Relaxed structures from a DFT study of SiCl4 adsorbed on graphite(0001)

They can include metastable forms and reference structures, such as a clean host or a free molecule. Learned potentials proposed many of the starting structures, and made any amorphous part.

A slab (C150Cl4Si), relaxed in r2SCAN+rVV10 with the first 100 atoms held:
155
Lattice="12.2736 0 0 -6.1368 10.6293 0 0 0 28" pbc="T T F"
C 0 0 5
C 2.455 0 5
C 4.909 0 5
C 7.364 0 5
C 9.819 0 5
C 0 1.417 5
C 2.455 1.417 5
C 4.909 1.417 5
C 7.364 1.417 5
C 9.819 1.417 5
C -1.227 2.126 5
C 1.227 2.126 5
C 3.682 2.126 5
C 6.137 2.126 5
C 8.591 2.126 5
C -1.227 3.543 5
C 1.227 3.543 5
C 3.682 3.543 5
C 6.137 3.543 5
C 8.591 3.543 5
C -2.455 4.252 5
C 0 4.252 5
C 2.455 4.252 5
C 4.909 4.252 5
C 7.364 4.252 5
C -2.455 5.669 5
C 0 5.669 5
C 2.455 5.669 5
C 4.909 5.669 5
C 7.364 5.669 5
C -3.682 6.378 5
C -1.227 6.378 5
C 1.227 6.378 5
C 3.682 6.378 5
C 6.137 6.378 5
C -3.682 7.795 5
C -1.227 7.795 5
C 1.227 7.795 5
C 3.682 7.795 5
C 6.137 7.795 5
C -4.909 8.503 5
C -2.455 8.503 5
C 0 8.503 5
C 2.455 8.503 5
C 4.909 8.503 5
C -4.909 9.921 5
C -2.455 9.921 5
C 0 9.921 5
C 2.455 9.921 5
C 4.909 9.921 5
C 0 0 8.342
C 2.455 0 8.342
C 4.909 0 8.342
C 7.364 0 8.342
C 9.819 0 8.342
C 1.227 0.709 8.342
C 3.682 0.709 8.342
C 6.137 0.709 8.342
C 8.591 0.709 8.342
C 11.046 0.709 8.342
C -1.227 2.126 8.342
C 1.227 2.126 8.342
C 3.682 2.126 8.342
C 6.137 2.126 8.342
C 8.591 2.126 8.342
C 0 2.834 8.342
C 2.455 2.834 8.342
C 4.909 2.834 8.342
C 7.364 2.834 8.342
C 9.819 2.834 8.342
C -2.455 4.252 8.342
C 0 4.252 8.342
C 2.455 4.252 8.342
C 4.909 4.252 8.342
C 7.364 4.252 8.342
C -1.227 4.96 8.342
C 1.227 4.96 8.342
C 3.682 4.96 8.342
C 6.137 4.96 8.342
C 8.591 4.96 8.342
C -3.682 6.378 8.342
C -1.227 6.378 8.342
C 1.227 6.378 8.342
C 3.682 6.378 8.342
C 6.137 6.378 8.342
C -2.455 7.086 8.342
C 0 7.086 8.342
C 2.455 7.086 8.342
C 4.909 7.086 8.342
C 7.364 7.086 8.342
C -4.909 8.503 8.342
C -2.455 8.503 8.342
C 0 8.503 8.342
C 2.455 8.503 8.342
C 4.909 8.503 8.342
C -3.682 9.212 8.342
C -1.227 9.212 8.342
C 1.227 9.212 8.342
C 3.682 9.212 8.342
C 6.137 9.212 8.342
C 2.437 0.019 11.713
C 4.891 0.019 11.713
C 7.346 0.019 11.711
C 9.801 0.018 11.71
C 12.255 0.019 11.71
C -0.018 1.436 11.713
C 2.437 1.436 11.711
C 4.891 1.436 11.711
C 7.346 1.436 11.713
C 9.801 1.436 11.714
C 1.209 2.145 11.711
C 3.664 2.145 11.707
C 6.119 2.145 11.71
C 8.573 2.144 11.714
C 11.028 2.144 11.714
C -1.246 3.562 11.714
C 1.209 3.562 11.707
C 3.664 3.562 11.697
C 6.118 3.562 11.706
C 8.573 3.562 11.714
C -0.018 4.27 11.71
C 2.436 4.271 11.698
C 4.891 4.27 11.697
C 7.346 4.27 11.709
C 9.801 4.27 11.714
C -2.473 5.688 11.713
C -0.018 5.688 11.707
C 2.436 5.688 11.697
C 4.891 5.688 11.696
C 7.346 5.688 11.705
C -1.246 6.396 11.711
C 1.209 6.396 11.698
C 3.664 6.396 11.697
C 6.119 6.396 11.696
C 8.573 6.396 11.71
C -3.7 7.813 11.71
C -1.246 7.813 11.711
C 1.209 7.813 11.698
C 3.664 7.814 11.696
C 6.118 7.813 11.696
C -2.473 8.522 11.713
C -0.018 8.522 11.707
C 2.437 8.522 11.698
C 4.891 8.522 11.697
C 7.346 8.522 11.706
C -4.928 9.939 11.711
C -2.473 9.939 11.713
C -0.018 9.939 11.711
C 2.436 9.939 11.707
C 4.891 9.939 11.706
Cl 3.671 4.476 15.058
Cl 5.347 7.323 15.055
Cl 2.044 7.351 15.058
Si 3.688 6.383 15.73
Cl 3.69 6.385 17.752

A slab (C150Cl4Si), relaxed in r2SCAN+rVV10 with the first 100 atoms held:
155
Lattice="12.2736 0 0 -6.1368 10.6293 0 0 0 28" pbc="T T F"
C 0 0 5
C 2.455 0 5
C 4.909 0 5
C 7.364 0 5
C 9.819 0 5
C 0 1.417 5
C 2.455 1.417 5
C 4.909 1.417 5
C 7.364 1.417 5
C 9.819 1.417 5
C -1.227 2.126 5
C 1.227 2.126 5
C 3.682 2.126 5
C 6.137 2.126 5
C 8.591 2.126 5
C -1.227 3.543 5
C 1.227 3.543 5
C 3.682 3.543 5
C 6.137 3.543 5
C 8.591 3.543 5
C -2.455 4.252 5
C 0 4.252 5
C 2.455 4.252 5
C 4.909 4.252 5
C 7.364 4.252 5
C -2.455 5.669 5
C 0 5.669 5
C 2.455 5.669 5
C 4.909 5.669 5
C 7.364 5.669 5
C -3.682 6.378 5
C -1.227 6.378 5
C 1.227 6.378 5
C 3.682 6.378 5
C 6.137 6.378 5
C -3.682 7.795 5
C -1.227 7.795 5
C 1.227 7.795 5
C 3.682 7.795 5
C 6.137 7.795 5
C -4.909 8.503 5
C -2.455 8.503 5
C 0 8.503 5
C 2.455 8.503 5
C 4.909 8.503 5
C -4.909 9.921 5
C -2.455 9.921 5
C 0 9.921 5
C 2.455 9.921 5
C 4.909 9.921 5
C 0 0 8.342
C 2.455 0 8.342
C 4.909 0 8.342
C 7.364 0 8.342
C 9.819 0 8.342
C 1.227 0.709 8.342
C 3.682 0.709 8.342
C 6.137 0.709 8.342
C 8.591 0.709 8.342
C 11.046 0.709 8.342
C -1.227 2.126 8.342
C 1.227 2.126 8.342
C 3.682 2.126 8.342
C 6.137 2.126 8.342
C 8.591 2.126 8.342
C 0 2.834 8.342
C 2.455 2.834 8.342
C 4.909 2.834 8.342
C 7.364 2.834 8.342
C 9.819 2.834 8.342
C -2.455 4.252 8.342
C 0 4.252 8.342
C 2.455 4.252 8.342
C 4.909 4.252 8.342
C 7.364 4.252 8.342
C -1.227 4.96 8.342
C 1.227 4.96 8.342
C 3.682 4.96 8.342
C 6.137 4.96 8.342
C 8.591 4.96 8.342
C -3.682 6.378 8.342
C -1.227 6.378 8.342
C 1.227 6.378 8.342
C 3.682 6.378 8.342
C 6.137 6.378 8.342
C -2.455 7.086 8.342
C 0 7.086 8.342
C 2.455 7.086 8.342
C 4.909 7.086 8.342
C 7.364 7.086 8.342
C -4.909 8.503 8.342
C -2.455 8.503 8.342
C 0 8.503 8.342
C 2.455 8.503 8.342
C 4.909 8.503 8.342
C -3.682 9.212 8.342
C -1.227 9.212 8.342
C 1.227 9.212 8.342
C 3.682 9.212 8.342
C 6.137 9.212 8.342
C -0.064 1.395 11.7
C 2.391 1.396 11.714
C 4.846 1.396 11.716
C 7.301 1.396 11.708
C 9.755 1.395 11.699
C 1.164 2.104 11.71
C 3.618 2.104 11.717
C 6.073 2.104 11.715
C 8.528 2.104 11.708
C 10.983 2.104 11.702
C -1.291 3.521 11.711
C 1.164 3.522 11.714
C 3.618 3.522 11.717
C 6.073 3.522 11.717
C 8.528 3.522 11.714
C -0.064 4.23 11.714
C 2.391 4.23 11.716
C 4.846 4.23 11.717
C 7.301 4.23 11.716
C 9.755 4.23 11.715
C -2.518 5.647 11.717
C -0.064 5.648 11.716
C 2.391 5.648 11.712
C 4.846 5.648 11.711
C 7.3 5.648 11.714
C -1.291 6.356 11.716
C 1.164 6.356 11.712
C 3.618 6.356 11.706
C 6.073 6.356 11.707
C 8.528 6.356 11.714
C -3.746 7.773 11.713
C -1.291 7.773 11.716
C 1.164 7.774 11.705
C 3.618 7.774 11.692
C 6.073 7.774 11.695
C -2.518 8.482 11.716
C -0.063 8.482 11.711
C 2.391 8.482 11.691
C 4.846 8.482 11.685
C 7.3 8.482 11.704
C -4.973 9.899 11.705
C -2.518 9.899 11.716
C -0.063 9.899 11.709
C 2.391 9.899 11.685
C 4.846 9.899 11.687
C -3.746 10.608 11.713
C -1.291 10.608 11.715
C 1.164 10.608 11.699
C 3.618 10.608 11.688
C 6.073 10.608 11.695
Cl 11.255 0.847 15.059
Cl 5.275 8.174 15.109
Cl 2.339 9.691 15.111
Si 4.251 9.79 15.765
Cl 4.267 9.82 17.786

A slab (C150Cl4Si), relaxed in r2SCAN+rVV10 with the first 100 atoms held:
155
Lattice="12.2736 0 0 -6.1368 10.6293 0 0 0 28" pbc="T T F"
C 0 0 5
C 2.455 0 5
C 4.909 0 5
C 7.364 0 5
C 9.819 0 5
C 0 1.417 5
C 2.455 1.417 5
C 4.909 1.417 5
C 7.364 1.417 5
C 9.819 1.417 5
C -1.227 2.126 5
C 1.227 2.126 5
C 3.682 2.126 5
C 6.137 2.126 5
C 8.591 2.126 5
C -1.227 3.543 5
C 1.227 3.543 5
C 3.682 3.543 5
C 6.137 3.543 5
C 8.591 3.543 5
C -2.455 4.252 5
C 0 4.252 5
C 2.455 4.252 5
C 4.909 4.252 5
C 7.364 4.252 5
C -2.455 5.669 5
C 0 5.669 5
C 2.455 5.669 5
C 4.909 5.669 5
C 7.364 5.669 5
C -3.682 6.378 5
C -1.227 6.378 5
C 1.227 6.378 5
C 3.682 6.378 5
C 6.137 6.378 5
C -3.682 7.795 5
C -1.227 7.795 5
C 1.227 7.795 5
C 3.682 7.795 5
C 6.137 7.795 5
C -4.909 8.503 5
C -2.455 8.503 5
C 0 8.503 5
C 2.455 8.503 5
C 4.909 8.503 5
C -4.909 9.921 5
C -2.455 9.921 5
C 0 9.921 5
C 2.455 9.921 5
C 4.909 9.921 5
C 0 0 8.342
C 2.455 0 8.342
C 4.909 0 8.342
C 7.364 0 8.342
C 9.819 0 8.342
C 1.227 0.709 8.342
C 3.682 0.709 8.342
C 6.137 0.709 8.342
C 8.591 0.709 8.342
C 11.046 0.709 8.342
C -1.227 2.126 8.342
C 1.227 2.126 8.342
C 3.682 2.126 8.342
C 6.137 2.126 8.342
C 8.591 2.126 8.342
C 0 2.834 8.342
C 2.455 2.834 8.342
C 4.909 2.834 8.342
C 7.364 2.834 8.342
C 9.819 2.834 8.342
C -2.455 4.252 8.342
C 0 4.252 8.342
C 2.455 4.252 8.342
C 4.909 4.252 8.342
C 7.364 4.252 8.342
C -1.227 4.96 8.342
C 1.227 4.96 8.342
C 3.682 4.96 8.342
C 6.137 4.96 8.342
C 8.591 4.96 8.342
C -3.682 6.378 8.342
C -1.227 6.378 8.342
C 1.227 6.378 8.342
C 3.682 6.378 8.342
C 6.137 6.378 8.342
C -2.455 7.086 8.342
C 0 7.086 8.342
C 2.455 7.086 8.342
C 4.909 7.086 8.342
C 7.364 7.086 8.342
C -4.909 8.503 8.342
C -2.455 8.503 8.342
C 0 8.503 8.342
C 2.455 8.503 8.342
C 4.909 8.503 8.342
C -3.682 9.212 8.342
C -1.227 9.212 8.342
C 1.227 9.212 8.342
C 3.682 9.212 8.342
C 6.137 9.212 8.342
C 0.065 0.062 11.695
C 2.52 0.062 11.697
C 4.975 0.061 11.708
C 7.43 0.062 11.713
C 9.885 0.061 11.705
C 0.065 1.479 11.705
C 2.52 1.479 11.705
C 4.975 1.479 11.711
C 7.43 1.479 11.714
C 9.884 1.479 11.71
C -1.162 2.188 11.71
C 1.293 2.187 11.709
C 3.747 2.188 11.711
C 6.202 2.188 11.714
C 8.657 2.188 11.713
C -1.162 3.605 11.714
C 1.293 3.605 11.714
C 3.748 3.605 11.714
C 6.202 3.605 11.713
C 8.657 3.605 11.713
C -2.389 4.313 11.713
C 0.065 4.313 11.715
C 2.52 4.313 11.714
C 4.975 4.313 11.712
C 7.43 4.314 11.71
C -2.389 5.731 11.71
C 0.065 5.731 11.716
C 2.52 5.731 11.715
C 4.975 5.731 11.708
C 7.43 5.731 11.702
C -3.617 6.439 11.703
C -1.162 6.439 11.713
C 1.293 6.439 11.715
C 3.748 6.439 11.71
C 6.202 6.439 11.701
C -3.616 7.856 11.701
C -1.162 7.857 11.71
C 1.293 7.856 11.714
C 3.748 7.857 11.706
C 6.202 7.856 11.698
C -4.844 8.565 11.699
C -2.389 8.565 11.701
C 0.065 8.565 11.712
C 2.52 8.565 11.71
C 4.975 8.565 11.697
C -4.844 9.983 11.696
C -2.389 9.982 11.699
C 0.065 9.982 11.712
C 2.52 9.982 11.71
C 4.975 9.982 11.695
Cl 7.42 6.74 15.078
Cl -3.283 9.646 15.061
Cl 5.688 9.552 15.059
Si -4.908 8.65 15.738
Cl -4.909 8.665 17.759
